Relaxed crystal structures

CaMg3Se4 (P-3m1), relaxed in r2SCAN:
{"group": "P-3m1", "cell": {"a": 3.91, "c": 13.189}, "sites": [["Ca", "1a", 0, 0, 0], ["Mg", "1b", 0, 0, 0.5], ["Mg", "2c", 0, 0, 0.2589], ["Se", "2d", "1/3", "2/3", 0.1405], ["Se", "2d", "1/3", "2/3", 0.6204]]}

MgBe3Se4 (P-4m2), relaxed in r2SCAN:
{"group": "P-4m2", "cell": {"a": 3.753, "c": 10.936}, "sites": [["Mg", "1a", 0, 0, 0], ["Be", "1d", 0, 0, 0.5], ["Be", "2f", 0.5, 0.5, 0.2686], ["Se", "2g", 0, 0.5, 0.1539], ["Se", "2g", 0, 0.5, 0.6155]]}

Cu3PaSe4 (P-43m), relaxed in r2SCAN:
{"group": "P-43m", "cell": {"a": 5.866}, "sites": [["Pa", "1a", 0, 0, 0], ["Cu", "3d", 0.5, 0, 0], ["Se", "4e", 0.2611, 0.2611, 0.2611]]}

Ca3SnSe4 (P2/c), relaxed in r2SCAN:
{"group": "P2/c", "cell": {"a": 7.329, "b": 8.453, "c": 7.308, "beta": 109.46}, "sites": [["Ca", "2e", 0, 0.1242, 0.25], ["Ca", "2e", 0, 0.6246, 0.25], ["Ca", "2f", 0.5, 0.875, 0.25], ["Sn", "2f", 0.5, 0.3738, 0.25], ["Se", "4g", 0.2487, 0.1228, -0.0023], ["Se", "4g", 0.2436, 0.3712, 0.4999]]}

Ca3PbSe4 (P2/c), relaxed in r2SCAN:
{"group": "P2/c", "cell": {"a": 7.367, "b": 8.499, "c": 7.346, "beta": 109.47}, "sites": [["Ca", "2e", 0, 0.1236, 0.25], ["Ca", "2e", 0, 0.6251, 0.25], ["Ca", "2f", 0.5, 0.8758, 0.25], ["Pb", "2f", 0.5, 0.3737, 0.25], ["Se", "4g", 0.2473, 0.1206, -0.0049], ["Se", "4g", 0.2392, 0.3688, 0.5004]]}

Sr3SnSe4 (I-43m), relaxed in r2SCAN:
{"group": "I-43m", "cell": {"a": 12.457}, "sites": [["Sn", "8c", 0.124, 0.124, 0.124], ["Sr", "24g", 0.3751, 0.3751, 0.1265], ["Se", "8c", 0.8776, 0.8776, 0.8776], ["Se", "24g", 0.125, 0.125, 0.3729]]}
